Relaxed structures from a DFT study of W(NtBu)2(NMe2)2 adsorbed on TiN(111), with a full layer of O in the places of the next N

They can include metastable forms and reference structures, such as a clean host or a free molecule. Learned potentials proposed many of the starting structures, and made any amorphous part.

A slab (C12H30N61O38Ti76W), relaxed in r2SCAN+rVV10 with the first 76 atoms held:
218
Lattice="13.0203 0 0 -6.5102 11.2759 0 0 0 33" pbc="T T F"
O 1.713 0.198 5
O 6.853 0.791 5
O 11.992 1.385 5
O 4.112 1.978 5
O 9.251 2.572 5
O 1.371 3.165 5
O 6.51 3.759 5
O -1.371 4.352 5
O 3.769 4.946 5
O 8.909 5.539 5
O 1.028 6.133 5
O 6.168 6.726 5
O -1.713 7.319 5
O 3.426 7.913 5
O -4.454 8.506 5
O 0.685 9.1 5
O 5.825 9.693 5
O -2.056 10.287 5
O 3.084 10.88 5
Ti 3.426 0.396 5.95
Ti 8.566 0.989 5.95
Ti 0.685 1.583 5.95
Ti 5.825 2.176 5.95
Ti 10.964 2.769 5.95
Ti 3.084 3.363 5.95
Ti 8.223 3.957 5.95
Ti 0.343 4.55 5.95
Ti 5.482 5.143 5.95
Ti -2.398 5.737 5.95
Ti 2.741 6.33 5.95
Ti 7.881 6.924 5.95
Ti 0 7.517 5.95
Ti 5.14 8.111 5.95
Ti -2.741 8.704 5.95
Ti 2.398 9.298 5.95
Ti -5.482 9.891 5.95
Ti -0.343 10.485 5.95
Ti 4.797 11.078 5.95
N 0 0 7.17
N 5.14 0.594 7.17
N 10.279 1.187 7.17
N 2.398 1.78 7.17
N 7.538 2.374 7.17
N -0.343 2.967 7.17
N 4.797 3.561 7.17
N 9.937 4.154 7.17
N 2.056 4.748 7.17
N 7.195 5.341 7.17
N -0.685 5.935 7.17
N 4.454 6.528 7.17
N -3.426 7.122 7.17
N 1.713 7.715 7.17
N 6.853 8.309 7.17
N -1.028 8.902 7.17
N 4.112 9.495 7.17
N -3.769 10.089 7.17
N 1.371 10.682 7.17
Ti 1.713 0.198 8.389
Ti 6.853 0.791 8.389
Ti 11.992 1.385 8.389
Ti 4.112 1.978 8.389
Ti 9.251 2.572 8.389
Ti 1.371 3.165 8.389
Ti 6.51 3.759 8.389
Ti -1.371 4.352 8.389
Ti 3.769 4.946 8.389
Ti 8.909 5.539 8.389
Ti 1.028 6.133 8.389
Ti 6.168 6.726 8.389
Ti -1.713 7.319 8.389
Ti 3.426 7.913 8.389
Ti -4.454 8.506 8.389
Ti 0.685 9.1 8.389
Ti 5.825 9.693 8.389
Ti -2.056 10.287 8.389
Ti 3.084 10.88 8.389
N 3.427 0.393 9.607
N 8.572 1.004 9.597
N 0.684 1.588 9.611
N 5.824 2.169 9.61
N 10.966 2.77 9.607
N 3.095 3.349 9.598
N 8.232 3.958 9.61
N 0.338 4.557 9.613
N 5.477 5.149 9.611
N -2.389 5.744 9.61
N 2.732 6.334 9.61
N 7.865 6.921 9.597
N -0.001 7.516 9.609
N 5.138 8.111 9.606
N -2.732 8.703 9.612
N 2.394 9.29 9.613
N -5.478 9.889 9.611
N -0.341 10.474 9.61
N 4.793 11.074 9.611
Ti 0.001 0 10.795
Ti 5.147 0.565 10.816
Ti 10.282 1.195 10.817
Ti 2.404 1.772 10.816
Ti 7.535 2.38 10.814
Ti -0.346 2.982 10.83
Ti 4.806 3.561 10.816
Ti 9.962 4.175 10.819
Ti 2.08 4.712 10.781
Ti 7.194 5.333 10.812
Ti 4.425 6.538 10.82
Ti -3.466 7.118 10.787
Ti 6.844 8.306 10.815
Ti 4.101 9.482 10.831
Ti -3.754 10.082 10.828
Ti 1.388 10.719 10.783
Ti -0.669 5.973 10.877
Ti 1.671 7.709 10.871
Ti -1 8.868 10.877
N 1.058 6.088 12.016
N -1.761 7.314 12.023
N 0.706 9.146 12.018
N 1.712 0.196 12.056
N 6.864 0.792 12.054
N 11.995 1.383 12.059
N 4.116 1.972 12.057
N 9.257 2.573 12.056
N 1.382 3.165 12.054
N 6.508 3.758 12.059
N -1.371 4.347 12.055
N 3.766 4.933 12.052
N 8.903 5.546 12.05
N 6.159 6.725 12.059
N 3.434 7.912 12.054
N -4.457 8.496 12.051
N 5.822 9.693 12.059
N -2.056 10.289 12.053
N 3.078 10.89 12.053
Ti 0.355 4.574 13.215
Ti -2.382 5.763 13.215
Ti 2.71 6.325 13.205
Ti -2.719 8.675 13.22
Ti 2.364 9.29 13.206
Ti -0.323 10.458 13.217
Ti 3.447 0.373 13.318
Ti 8.558 0.951 13.336
Ti 0.681 1.58 13.3
Ti 5.821 2.169 13.3
Ti 10.976 2.795 13.325
Ti 3.059 3.389 13.334
Ti 8.231 3.949 13.276
Ti 5.49 5.149 13.297
Ti 7.92 6.931 13.32
Ti 5.112 8.103 13.345
Ti -5.475 9.892 13.282
Ti 4.799 11.069 13.297
O 5.141 0.597 14.224
O 10.278 1.192 14.23
O 2.406 1.777 14.228
O 7.542 2.37 14.228
O -0.342 2.96 14.229
O 4.793 3.558 14.228
O 9.934 4.147 14.228
O 2.054 4.751 14.247
O 7.198 5.344 14.228
O 4.455 6.524 14.228
O -3.421 7.122 14.246
O 6.848 8.301 14.229
O 4.115 9.494 14.227
O -3.771 10.09 14.217
O 1.37 10.675 14.248
O -6.51 11.273 14.232
O -0.698 5.896 14.387
O 1.733 7.715 14.354
O -1.051 8.933 14.391
Ti -0.008 7.513 14.818
H 8.888 5.024 16.164
H -2.344 10.711 16.293
H -4.573 9.402 16.422
H 2.112 6.456 16.533
H 8.749 6.709 16.692
H 1.873 8.83 16.71
H 10.854 3.724 16.805
H 0.738 5.381 16.822
N 0.259 7.455 16.864
H 0.271 9.578 16.919
C 9.028 5.707 17.003
C 1.198 6.325 17.119
C 0.909 8.748 17.222
C -2.485 10.954 17.344
H 3.445 0.601 17.407
N -2.599 5.674 17.433
C -4.627 9.641 17.484
H -5.198 10.564 17.599
C -2.16 4.314 17.728
H 8.379 5.379 17.825
N -2.488 8.598 17.816
H -1.507 11.129 17.799
W -1.508 7.162 17.999
H 7.867 8.836 18.001
H -1.147 4.308 18.136
C -3.218 9.817 18.062
H 1.449 6.289 18.182
H 1.073 8.797 18.302
H 10.189 3.839 18.453
N -0.89 6.874 19.627
C -3.289 10.088 19.565
H -3.82 11.024 19.752
H -2.284 10.167 19.986
H -3.818 9.28 20.074
H 1.342 7.746 20.816
H 0.825 5.258 20.865
C -0.627 6.862 21.039
H 0.042 8.923 21.073
H -0.826 4.709 21.189
C -0.088 5.478 21.421
C 0.415 7.938 21.36
H -2.683 6.405 21.541
H -2.304 8.134 21.547
C -1.925 7.145 21.801
H 0.641 7.948 22.428
H 0.138 5.434 22.489
H -1.749 7.102 22.878

A slab (C12H30N61O38Ti76W), relaxed in r2SCAN+rVV10 with the first 76 atoms held:
218
Lattice="13.0203 0 0 -6.5102 11.2759 0 0 0 33" pbc="T T F"
O 1.713 0.198 5
O 6.853 0.791 5
O 11.992 1.385 5
O 4.112 1.978 5
O 9.251 2.572 5
O 1.371 3.165 5
O 6.51 3.759 5
O -1.371 4.352 5
O 3.769 4.946 5
O 8.909 5.539 5
O 1.028 6.133 5
O 6.168 6.726 5
O -1.713 7.319 5
O 3.426 7.913 5
O -4.454 8.506 5
O 0.685 9.1 5
O 5.825 9.693 5
O -2.056 10.287 5
O 3.084 10.88 5
Ti 3.426 0.396 5.95
Ti 8.566 0.989 5.95
Ti 0.685 1.583 5.95
Ti 5.825 2.176 5.95
Ti 10.964 2.769 5.95
Ti 3.084 3.363 5.95
Ti 8.223 3.957 5.95
Ti 0.343 4.55 5.95
Ti 5.482 5.143 5.95
Ti -2.398 5.737 5.95
Ti 2.741 6.33 5.95
Ti 7.881 6.924 5.95
Ti 0 7.517 5.95
Ti 5.14 8.111 5.95
Ti -2.741 8.704 5.95
Ti 2.398 9.298 5.95
Ti -5.482 9.891 5.95
Ti -0.343 10.485 5.95
Ti 4.797 11.078 5.95
N 0 0 7.17
N 5.14 0.594 7.17
N 10.279 1.187 7.17
N 2.398 1.78 7.17
N 7.538 2.374 7.17
N -0.343 2.967 7.17
N 4.797 3.561 7.17
N 9.937 4.154 7.17
N 2.056 4.748 7.17
N 7.195 5.341 7.17
N -0.685 5.935 7.17
N 4.454 6.528 7.17
N -3.426 7.122 7.17
N 1.713 7.715 7.17
N 6.853 8.309 7.17
N -1.028 8.902 7.17
N 4.112 9.495 7.17
N -3.769 10.089 7.17
N 1.371 10.682 7.17
Ti 1.713 0.198 8.389
Ti 6.853 0.791 8.389
Ti 11.992 1.385 8.389
Ti 4.112 1.978 8.389
Ti 9.251 2.572 8.389
Ti 1.371 3.165 8.389
Ti 6.51 3.759 8.389
Ti -1.371 4.352 8.389
Ti 3.769 4.946 8.389
Ti 8.909 5.539 8.389
Ti 1.028 6.133 8.389
Ti 6.168 6.726 8.389
Ti -1.713 7.319 8.389
Ti 3.426 7.913 8.389
Ti -4.454 8.506 8.389
Ti 0.685 9.1 8.389
Ti 5.825 9.693 8.389
Ti -2.056 10.287 8.389
Ti 3.084 10.88 8.389
N 3.417 0.399 9.61
N 8.55 0.986 9.598
N 0.684 1.582 9.609
N 5.823 2.176 9.606
N 10.974 2.769 9.611
N 3.079 3.355 9.612
N 8.228 3.954 9.611
N 0.344 4.539 9.61
N 5.479 5.138 9.61
N -2.398 5.734 9.608
N 2.747 6.347 9.597
N 7.879 6.929 9.611
N -0.001 7.51 9.611
N 5.141 8.111 9.607
N -2.73 8.69 9.597
N 2.407 9.299 9.611
N -5.486 9.898 9.613
N -0.347 10.49 9.612
N 4.806 11.085 9.61
Ti 5.11 0.604 10.821
Ti 10.239 1.185 10.785
Ti 7.528 2.37 10.816
Ti 4.784 3.547 10.831
Ti 9.952 4.147 10.829
Ti 2.073 4.785 10.783
Ti 7.195 5.341 10.796
Ti -0.677 5.905 10.818
Ti 4.458 6.534 10.816
Ti -3.419 7.112 10.816
Ti 1.71 7.722 10.814
Ti 6.849 8.325 10.831
Ti -1.021 8.902 10.815
Ti 4.137 9.517 10.82
Ti -3.745 10.052 10.78
Ti 1.368 10.675 10.813
Ti 0.017 0.038 10.878
Ti 2.356 1.774 10.87
Ti -0.315 2.933 10.878
N 1.744 0.15 12.012
N 11.944 1.378 12.021
N 1.391 3.214 12.014
N 6.844 0.79 12.059
N 4.118 1.976 12.053
N 9.249 2.56 12.052
N 6.507 3.758 12.06
N -1.37 4.353 12.054
N 3.763 4.955 12.053
N 8.907 5.537 12.056
N 1.038 6.132 12.055
N 6.17 6.723 12.059
N -1.71 7.313 12.058
N 3.43 7.916 12.056
N -4.443 8.507 12.054
N 0.685 9.099 12.061
N 5.826 9.69 12.054
N -2.06 10.273 12.052
N 3.078 10.887 12.052
Ti 3.393 0.39 13.201
Ti 10.992 2.739 13.217
Ti 3.047 3.354 13.201
Ti 0.362 4.519 13.22
Ti -5.472 9.919 13.218
Ti 4.819 11.106 13.213
Ti 8.607 0.996 13.325
Ti 5.795 2.167 13.344
Ti 8.233 3.955 13.289
Ti 5.482 5.133 13.297
Ti -2.376 5.713 13.317
Ti 2.732 6.29 13.332
Ti 7.876 6.92 13.298
Ti -0.005 7.51 13.297
Ti 5.152 8.133 13.318
Ti -2.766 8.729 13.337
Ti 2.409 9.291 13.296
Ti -0.338 10.491 13.295
O 5.136 0.59 14.23
O 10.286 1.186 14.248
O 7.531 2.366 14.228
O 4.796 3.557 14.229
O 9.932 4.154 14.212
O 2.056 4.739 14.249
O 7.196 5.337 14.233
O -0.683 5.936 14.225
O 4.453 6.533 14.23
O -3.419 7.117 14.228
O 1.718 7.713 14.231
O 6.856 8.302 14.223
O -1.033 8.899 14.229
O 4.107 9.491 14.214
O -3.771 10.093 14.247
O 1.373 10.685 14.228
O 2.398 1.776 14.343
O -0.356 2.985 14.405
O 6.501 11.25 14.405
Ti 0.683 1.578 14.885
H -1.593 4.615 16.226
H 5.62 9.359 16.233
H 3.519 10.98 16.249
H 9.714 2.594 16.277
H 2.994 0.611 16.525
H 2.767 2.952 16.546
H -4.895 10.81 16.849
N 1.155 1.61 16.917
H 1.205 3.736 16.878
H -2.848 5.627 16.941
H 4.589 8.116 16.943
H 2.602 9.64 16.945
H 8.547 3.725 16.969
C 2.096 0.471 17.132
C 1.858 2.907 17.151
C 9.347 3.022 17.209
C -2.03 4.939 17.168
C 5.245 8.958 17.173
C 3.24 10.494 17.182
H -1.268 5.474 17.74
H 8.936 2.217 17.821
H 6.093 8.596 17.759
H 2.666 11.203 17.782
C 4.482 10.038 17.947
C 10.474 3.733 17.959
N -1.428 2.842 18.145
N 5.39 11.143 18.132
H 2.396 0.416 18.185
H 2.138 3.004 18.206
W -0.384 1.446 18.344
H 9.145 4.865 19.232
H 3.411 8.661 19.22
C 9.986 4.178 19.343
C 4.086 9.512 19.331
H 9.658 3.316 19.927
H -2.238 4.689 19.887
H 4.967 9.184 19.886
H 3.577 10.289 19.904
N 0.38 1.515 20.133
H 0.196 3.599 20.339
H -5.869 10.712 20.309
C 0.718 0.334 20.917
C 0.464 2.729 20.934
H 1.743 0.416 21.298
H 1.484 2.861 21.313
H 0.046 0.236 21.779
H -0.21 2.67 21.798

A slab (C12H30N61O38Ti76W), relaxed in r2SCAN+rVV10 with the first 76 atoms held:
218
Lattice="13.0203 0 0 -6.5102 11.2759 0 0 0 33" pbc="T T F"
O 1.713 0.198 5
O 6.853 0.791 5
O 11.992 1.385 5
O 4.112 1.978 5
O 9.251 2.572 5
O 1.371 3.165 5
O 6.51 3.759 5
O -1.371 4.352 5
O 3.769 4.946 5
O 8.909 5.539 5
O 1.028 6.133 5
O 6.168 6.726 5
O -1.713 7.319 5
O 3.426 7.913 5
O -4.454 8.506 5
O 0.685 9.1 5
O 5.825 9.693 5
O -2.056 10.287 5
O 3.084 10.88 5
Ti 3.426 0.396 5.95
Ti 8.566 0.989 5.95
Ti 0.685 1.583 5.95
Ti 5.825 2.176 5.95
Ti 10.964 2.769 5.95
Ti 3.084 3.363 5.95
Ti 8.223 3.957 5.95
Ti 0.343 4.55 5.95
Ti 5.482 5.143 5.95
Ti -2.398 5.737 5.95
Ti 2.741 6.33 5.95
Ti 7.881 6.924 5.95
Ti 0 7.517 5.95
Ti 5.14 8.111 5.95
Ti -2.741 8.704 5.95
Ti 2.398 9.298 5.95
Ti -5.482 9.891 5.95
Ti -0.343 10.485 5.95
Ti 4.797 11.078 5.95
N 0 0 7.17
N 5.14 0.594 7.17
N 10.279 1.187 7.17
N 2.398 1.78 7.17
N 7.538 2.374 7.17
N -0.343 2.967 7.17
N 4.797 3.561 7.17
N 9.937 4.154 7.17
N 2.056 4.748 7.17
N 7.195 5.341 7.17
N -0.685 5.935 7.17
N 4.454 6.528 7.17
N -3.426 7.122 7.17
N 1.713 7.715 7.17
N 6.853 8.309 7.17
N -1.028 8.902 7.17
N 4.112 9.495 7.17
N -3.769 10.089 7.17
N 1.371 10.682 7.17
Ti 1.713 0.198 8.389
Ti 6.853 0.791 8.389
Ti 11.992 1.385 8.389
Ti 4.112 1.978 8.389
Ti 9.251 2.572 8.389
Ti 1.371 3.165 8.389
Ti 6.51 3.759 8.389
Ti -1.371 4.352 8.389
Ti 3.769 4.946 8.389
Ti 8.909 5.539 8.389
Ti 1.028 6.133 8.389
Ti 6.168 6.726 8.389
Ti -1.713 7.319 8.389
Ti 3.426 7.913 8.389
Ti -4.454 8.506 8.389
Ti 0.685 9.1 8.389
Ti 5.825 9.693 8.389
Ti -2.056 10.287 8.389
Ti 3.084 10.88 8.389
N 3.417 0.399 9.61
N 8.55 0.985 9.597
N 0.684 1.581 9.609
N 5.823 2.176 9.605
N 10.974 2.77 9.611
N 3.079 3.356 9.613
N 8.228 3.956 9.611
N 0.344 4.54 9.61
N 5.479 5.138 9.61
N -2.398 5.734 9.608
N 2.748 6.346 9.597
N 7.88 6.928 9.611
N -0.002 7.511 9.612
N 5.141 8.112 9.607
N -2.731 8.689 9.598
N 2.406 9.298 9.61
N -5.486 9.898 9.612
N -0.348 10.489 9.611
N 4.806 11.085 9.609
Ti 5.112 0.604 10.822
Ti 10.24 1.185 10.784
Ti 7.529 2.372 10.813
Ti 4.786 3.547 10.829
Ti 9.95 4.147 10.831
Ti 2.071 4.785 10.784
Ti 7.194 5.343 10.796
Ti -0.679 5.907 10.819
Ti 4.459 6.534 10.815
Ti -3.419 7.112 10.818
Ti 1.711 7.72 10.816
Ti 6.85 8.323 10.829
Ti -1.022 8.902 10.814
Ti 4.135 9.517 10.819
Ti -3.745 10.053 10.781
Ti 1.368 10.672 10.81
Ti 0.016 0.037 10.878
Ti 2.356 1.775 10.87
Ti -0.314 2.934 10.875
N 1.744 0.153 12.015
N 11.943 1.378 12.02
N 9.248 2.564 12.048
N 1.391 3.212 12.016
N 3.078 10.883 12.048
N 6.843 0.79 12.056
N 4.119 1.976 12.053
N 6.508 3.758 12.059
N -1.373 4.355 12.057
N 3.763 4.956 12.052
N 8.909 5.536 12.06
N 1.038 6.132 12.055
N 6.17 6.723 12.058
N -1.71 7.311 12.061
N 3.429 7.916 12.057
N -4.443 8.507 12.053
N 0.685 9.1 12.061
N 5.825 9.69 12.053
N -2.06 10.273 12.053
Ti 3.395 0.389 13.205
Ti 10.987 2.737 13.218
Ti 3.05 3.356 13.201
Ti 0.363 4.521 13.217
Ti -5.471 9.916 13.217
Ti 4.814 11.104 13.217
Ti 8.604 0.997 13.294
Ti 5.798 2.17 13.347
Ti 8.231 3.953 13.288
Ti 5.483 5.138 13.299
Ti -2.376 5.711 13.337
Ti 2.733 6.294 13.335
Ti 7.875 6.919 13.296
Ti -0.006 7.509 13.295
Ti 5.151 8.136 13.308
Ti -2.766 8.729 13.334
Ti 2.409 9.293 13.301
Ti -0.337 10.489 13.3
O 5.141 0.591 14.228
O 10.284 1.19 14.232
O 7.533 2.364 14.231
O 4.801 3.56 14.226
O 9.932 4.152 14.229
O 2.057 4.74 14.248
O 7.195 5.339 14.233
O -0.685 5.935 14.23
O 4.452 6.532 14.228
O -3.422 7.118 14.23
O 1.718 7.712 14.229
O 6.855 8.301 14.221
O -1.033 8.901 14.229
O 4.106 9.492 14.227
O 1.372 10.684 14.227
O 2.419 1.787 14.345
O -3.774 10.094 14.25
O -0.364 2.983 14.39
O 6.496 11.237 14.39
Ti 0.687 1.573 14.827
H 8.958 0.653 16.267
H 5.286 8.313 16.359
H 1.87 3.556 16.517
H 7.805 8.759 16.495
H 3.583 10.593 16.52
H 3.105 1.49 16.74
H 9.695 2.892 16.715
H -4.259 11.208 16.722
N 0.991 1.643 16.871
C 9.642 0.193 16.981
H 0.188 3.605 17.068
C 2.27 0.929 17.164
C 1.142 3.09 17.191
N 10.666 1.158 17.374
C 5.289 8.093 17.425
C 10.094 2.473 17.645
H 5.469 7.024 17.555
C 7.759 8.537 17.562
H 7.943 7.468 17.692
H 4.307 8.338 17.833
N 6.139 10.298 17.857
H 2.553 11.165 17.861
W 12.451 0.753 17.991
H 10.851 3.157 18.033
C 6.383 8.903 18.129
H -4.473 9.089 18.078
H 2.404 0.837 18.247
H 1.482 3.201 18.224
H 9.281 2.399 18.378
N -0.33 1.412 19.611
C 6.343 8.658 19.638
H 6.533 7.604 19.851
H 5.364 8.923 20.04
H 7.103 9.258 20.143
H 0.243 3.702 20.846
H 1.994 1.861 20.866
C -0.15 1.575 21.027
H 1.503 0.178 21.124
H -1.459 3.3 21.122
C 1.293 1.214 21.396
C -0.434 3.038 21.388
H 10.866 0.889 21.477
H 5.583 10.89 21.517
C 11.892 0.656 21.766
H 1.458 1.334 22.469
H -0.297 3.204 22.459
H 11.99 0.786 22.846

A slab (C12H30N61O38Ti76W), relaxed in r2SCAN+rVV10 with the first 76 atoms held:
218
Lattice="13.0203 0 0 -6.5102 11.2759 0 0 0 33" pbc="T T F"
O 1.713 0.198 5
O 6.853 0.791 5
O 11.992 1.385 5
O 4.112 1.978 5
O 9.251 2.572 5
O 1.371 3.165 5
O 6.51 3.759 5
O -1.371 4.352 5
O 3.769 4.946 5
O 8.909 5.539 5
O 1.028 6.133 5
O 6.168 6.726 5
O -1.713 7.319 5
O 3.426 7.913 5
O -4.454 8.506 5
O 0.685 9.1 5
O 5.825 9.693 5
O -2.056 10.287 5
O 3.084 10.88 5
Ti 3.426 0.396 5.95
Ti 8.566 0.989 5.95
Ti 0.685 1.583 5.95
Ti 5.825 2.176 5.95
Ti 10.964 2.769 5.95
Ti 3.084 3.363 5.95
Ti 8.223 3.957 5.95
Ti 0.343 4.55 5.95
Ti 5.482 5.143 5.95
Ti -2.398 5.737 5.95
Ti 2.741 6.33 5.95
Ti 7.881 6.924 5.95
Ti 0 7.517 5.95
Ti 5.14 8.111 5.95
Ti -2.741 8.704 5.95
Ti 2.398 9.298 5.95
Ti -5.482 9.891 5.95
Ti -0.343 10.485 5.95
Ti 4.797 11.078 5.95
N 0 0 7.17
N 5.14 0.594 7.17
N 10.279 1.187 7.17
N 2.398 1.78 7.17
N 7.538 2.374 7.17
N -0.343 2.967 7.17
N 4.797 3.561 7.17
N 9.937 4.154 7.17
N 2.056 4.748 7.17
N 7.195 5.341 7.17
N -0.685 5.935 7.17
N 4.454 6.528 7.17
N -3.426 7.122 7.17
N 1.713 7.715 7.17
N 6.853 8.309 7.17
N -1.028 8.902 7.17
N 4.112 9.495 7.17
N -3.769 10.089 7.17
N 1.371 10.682 7.17
Ti 1.713 0.198 8.389
Ti 6.853 0.791 8.389
Ti 11.992 1.385 8.389
Ti 4.112 1.978 8.389
Ti 9.251 2.572 8.389
Ti 1.371 3.165 8.389
Ti 6.51 3.759 8.389
Ti -1.371 4.352 8.389
Ti 3.769 4.946 8.389
Ti 8.909 5.539 8.389
Ti 1.028 6.133 8.389
Ti 6.168 6.726 8.389
Ti -1.713 7.319 8.389
Ti 3.426 7.913 8.389
Ti -4.454 8.506 8.389
Ti 0.685 9.1 8.389
Ti 5.825 9.693 8.389
Ti -2.056 10.287 8.389
Ti 3.084 10.88 8.389
N 3.421 0.402 9.611
N 8.576 0.997 9.61
N 0.676 1.587 9.61
N 5.809 2.174 9.598
N 10.964 2.768 9.61
N 3.082 3.364 9.607
N 8.231 3.957 9.612
N 0.338 4.542 9.613
N 5.487 5.142 9.612
N -2.397 5.726 9.61
N 2.737 6.324 9.611
N 7.881 6.92 9.607
N 0.008 7.533 9.597
N 5.138 8.114 9.611
N -2.742 8.695 9.61
N 2.401 9.299 9.606
N -5.47 9.877 9.597
N -0.335 10.487 9.61
N 4.792 11.086 9.612
Ti 5.136 0.587 10.812
Ti 2.368 1.79 10.825
Ti 7.498 2.37 10.784
Ti 4.787 3.558 10.816
Ti 2.041 4.734 10.834
Ti 7.209 5.335 10.834
Ti -0.668 5.972 10.782
Ti 4.452 6.527 10.797
Ti -3.421 7.093 10.822
Ti 1.719 7.724 10.814
Ti 6.859 8.298 10.815
Ti -1.031 8.908 10.812
Ti 4.109 9.512 10.832
Ti -3.756 10.088 10.809
Ti 1.397 10.705 10.818
Ti -6.487 11.238 10.778
Ti 10.295 1.227 10.88
Ti -0.385 2.963 10.875
Ti 9.964 4.12 10.874
N 1.712 0.191 12.048
N 12.027 1.337 12.012
N 9.197 2.564 12.017
N -1.347 4.401 12.015
N 5.832 9.694 12.046
N 6.85 0.8 12.05
N 4.104 1.978 12.06
N 1.373 3.163 12.059
N 6.507 3.748 12.056
N 3.767 4.945 12.063
N 8.907 5.539 12.058
N 1.022 6.139 12.055
N 6.169 6.721 12.06
N -1.703 7.319 12.054
N 3.427 7.91 12.058
N -4.449 8.497 12.058
N 0.689 9.103 12.051
N -2.058 10.285 12.059
N 3.087 10.879 12.055
Ti 8.588 1.017 13.218
Ti 0.643 1.589 13.22
Ti 8.259 3.922 13.222
Ti 0.302 4.529 13.219
Ti -2.38 5.697 13.215
Ti 4.815 11.102 13.219
Ti 3.432 0.401 13.302
Ti 5.866 2.186 13.323
Ti 3.053 3.356 13.339
Ti 5.489 5.144 13.299
Ti 2.741 6.323 13.303
Ti 7.904 6.897 13.34
Ti -0.009 7.477 13.327
Ti 5.138 8.109 13.279
Ti -2.743 8.696 13.298
Ti 2.417 9.323 13.31
Ti -5.498 9.912 13.296
Ti -0.332 10.478 13.278
O 5.145 0.593 14.231
O 2.398 1.77 14.23
O 7.546 2.37 14.249
O 4.79 3.552 14.229
O 2.057 4.75 14.228
O 7.191 5.341 14.227
O -0.685 5.934 14.238
O 4.452 6.529 14.236
O -3.423 7.121 14.231
O 1.711 7.725 14.232
O 6.861 8.307 14.231
O -1.019 8.901 14.23
O 4.112 9.491 14.236
O -3.775 10.088 14.232
O 1.363 10.68 14.209
O -6.508 11.273 14.218
O 10.305 1.182 14.407
O -0.33 2.964 14.395
O 9.92 4.155 14.371
Ti 10.96 2.775 14.97
H 6.957 0.557 16.317
H -0.744 4.742 16.355
H -2.46 5.223 16.407
H 6.088 8.984 16.394
H 1.146 9.612 16.403
H -5.353 10.922 16.396
H 0.486 1.261 16.622
H 2.815 9.173 16.688
H 7.989 1.87 16.875
N 2.369 11.227 16.887
C 0.487 0.246 17.016
N 10.866 2.495 16.963
C -1.606 4.908 17.007
C 2.012 9.824 17.036
N 5.655 10.944 16.987
C 7.722 0.827 17.05
C 5.673 9.514 17.258
W 10.59 0.672 17.429
H 4.667 9.126 17.428
H -1.341 5.741 17.66
C -1.92 3.677 17.857
H 0.872 0.256 18.045
H 8.999 4.166 17.991
H 7.3 0.731 18.061
H 6.285 9.294 18.142
H 1.753 9.577 18.075
H 0.185 3.277 18.158
C 9.83 3.938 18.663
C -0.717 3.407 18.76
N 10.523 0.653 19.176
H 9.567 3.071 19.267
H 9.978 4.795 19.325
H -0.868 2.512 19.362
H -0.56 4.257 19.427
H 3.332 9.518 20.115
H 5.747 10.216 20.299
H 2.039 10.681 20.459
C 10.546 0.247 20.555
C 3.046 10.366 20.74
H -0.34 0.594 20.766
C 5.453 11.063 20.922
H 9.126 1.762 21.188
H 10.818 2.265 21.322
C 10.132 1.426 21.442
H 3.034 10.04 21.782
H 5.495 10.757 21.969
H 10.139 1.12 22.49
